Relaxed crystal structures

BeNiCl (P4/nmm), relaxed in r2SCAN+rVV10:
{"group": "P4/nmm", "origin": 2, "cell": {"a": 3.303, "c": 9.548}, "sites": [["Be", "2c", 0.25, 0.25, 0.1661], ["Ni", "2a", 0.75, 0.25, 0], ["Cl", "2c", 0.25, 0.25, 0.3538]]}

NiGeI (P4/nmm), relaxed in r2SCAN+rVV10:
{"group": "P4/nmm", "origin": 2, "cell": {"a": 3.649, "c": 9.703}, "sites": [["Ge", "2c", 0.25, 0.25, 0.1587], ["Ni", "2a", 0.75, 0.25, 0], ["I", "2c", 0.25, 0.25, 0.6515]]}
